Relaxed structures: TaSi2 on GaP(110)

The contact is strained to fit the semiconductor's face, in one or more orientations, and the learned potential PET-MAD chose the terminations. DFT then relaxed each cell, with the semiconductor's middle held.

A periodic cell with two interfaces (Ga39P40Si39Ta22), relaxed in r2SCAN:
140
Lattice="3.8537 5.45 0 -7.7075 5.45 0 3.5077 -1.999 39.4917" pbc="T T T"
Ga -1.927 2.725 0
Ga 1.927 2.725 0
P -3.854 4.088 0
P 0 4.088 0
Ga -1.927 8.175 0
P -3.854 9.537 0
Ga -3.854 5.45 1.927
Ga 0 5.45 1.927
Ga 3.854 5.45 1.927
P -5.781 6.812 1.927
P -1.927 6.812 1.927
P 1.927 6.812 1.927
Ga -1.927 2.725 3.854
Ga 1.927 2.725 3.854
P -3.854 4.087 3.854
P 0 4.088 3.854
Ga -1.927 8.175 3.854
P -3.854 9.537 3.854
Ga 3.837 5.476 5.748
Ga -0.01 5.433 5.777
Ga -3.841 5.453 5.787
P -5.78 6.808 5.786
P -1.911 6.814 5.763
P 1.901 6.818 5.808
Ga -1.895 8.232 7.637
P -3.854 9.498 7.596
Ga 1.916 2.725 7.715
P -0.035 4.029 7.676
P -3.831 4.133 7.743
Ga -1.957 2.681 7.792
Ga -0.102 5.435 9.53
Ga 3.884 5.393 9.47
P -1.91 6.914 9.544
P 1.867 1.431 9.672
Ga -3.884 5.56 9.654
P 1.914 6.647 9.697
P -1.041 4.434 11.516
Ga -1.448 8.113 11.542
P -3.095 9.8 11.477
P -3.285 4.634 11.754
Ga 1.49 2.014 11.984
Ga -1.676 1.431 12.051
Si 3.518 3.041 12.868
Si 0.099 5.774 12.908
Ta 0.324 0.197 13.635
Ta -3.585 2.844 13.601
Ta -0.425 3.221 13.635
Ta -4.315 6.013 13.652
Si 1.872 4.44 14.218
Si -2.047 7.184 14.23
Si -5.501 4.145 14.915
Si -2.363 4.696 14.927
Si -1.633 1.433 15.006
Si 1.48 2.009 15.026
Ta 3.78 3.069 15.633
Ta -0.085 5.787 15.598
Si 0.221 0.145 16.306
Si -3.66 2.882 16.277
Si -0.369 3.276 16.31
Si -4.206 5.97 16.28
Si 1.848 4.439 16.92
Si -2.011 7.156 16.919
Ta -1.683 1.481 17.711
Ta 1.53 1.945 17.719
Ta -5.54 4.194 17.709
Ta -2.321 4.649 17.691
Si -0.082 5.795 18.44
Si 3.773 3.074 18.456
Si 0.286 0.091 19.118
Si -3.569 2.812 19.099
Si -0.438 3.324 19.113
Si -4.299 6.045 19.11
Ta 1.849 4.433 19.763
Ta -2.004 7.158 19.759
Si -1.724 1.513 20.42
Si 1.566 1.908 20.437
Si -5.568 4.247 20.419
Si -2.282 4.622 20.418
Si 3.774 3.074 21.071
Si -0.074 5.793 21.075
Ta -3.622 2.845 21.799
Ta -0.388 3.295 21.828
Ta -4.26 6.03 21.843
Ta 0.252 0.114 21.851
Si 1.85 4.427 22.578
Si -2.009 7.166 22.579
Si -5.513 4.19 23.238
Si -2.386 4.681 23.241
Si 2.201 6.9 23.211
Si 1.498 1.946 23.293
Ta 3.779 3.086 23.877
Ta -0.083 5.777 23.867
Si -0.315 3.268 24.53
Si 0.171 8.293 24.456
Si 4.004 5.637 24.595
Si -4.187 6 24.648
Si -2.034 7.128 25.146
Si 1.851 4.469 25.235
Ta -1.776 1.629 25.883
Ta 6.072 4.195 25.87
Ta -2.317 4.489 25.902
Ta 1.472 1.884 26.069
Si 3.826 3.297 26.569
Ga -0.189 5.87 26.711
P -0.367 3.09 27.395
P -0.011 8.352 27.352
P 0.889 -0.104 27.726
Ga 2.364 5.63 27.975
Ga -2.823 5.898 27.997
P 3.13 1.955 28.175
Ga -4.1 3.389 29.713
Ga -0.384 3.526 29.723
P 5.416 4.66 29.766
P 1.621 4.774 29.982
P -2.281 4.872 30.02
Ga 3.458 3.332 30.051
Ga 1.538 0.678 31.712
P -0.33 2.12 31.676
P -0.344 7.554 31.732
Ga 1.599 6.231 31.81
P 3.49 1.989 31.915
Ga -2.247 6.182 31.906
P 1.565 -0.648 33.68
Ga -4.198 3.45 33.687
Ga -0.317 3.428 33.678
Ga 3.486 3.456 33.743
P 1.582 4.835 33.71
P -2.248 4.78 33.76
Ga 1.581 0.726 35.638
P -0.346 2.089 35.638
P 3.508 2.089 35.638
Ga -2.273 6.176 35.638
Ga 1.581 6.176 35.638
P -0.346 7.539 35.638
P 1.581 -0.636 37.565
Ga -4.2 3.451 37.565
Ga -0.346 3.451 37.565
Ga 3.508 3.451 37.565
P -2.273 4.814 37.565
P 1.581 4.814 37.565
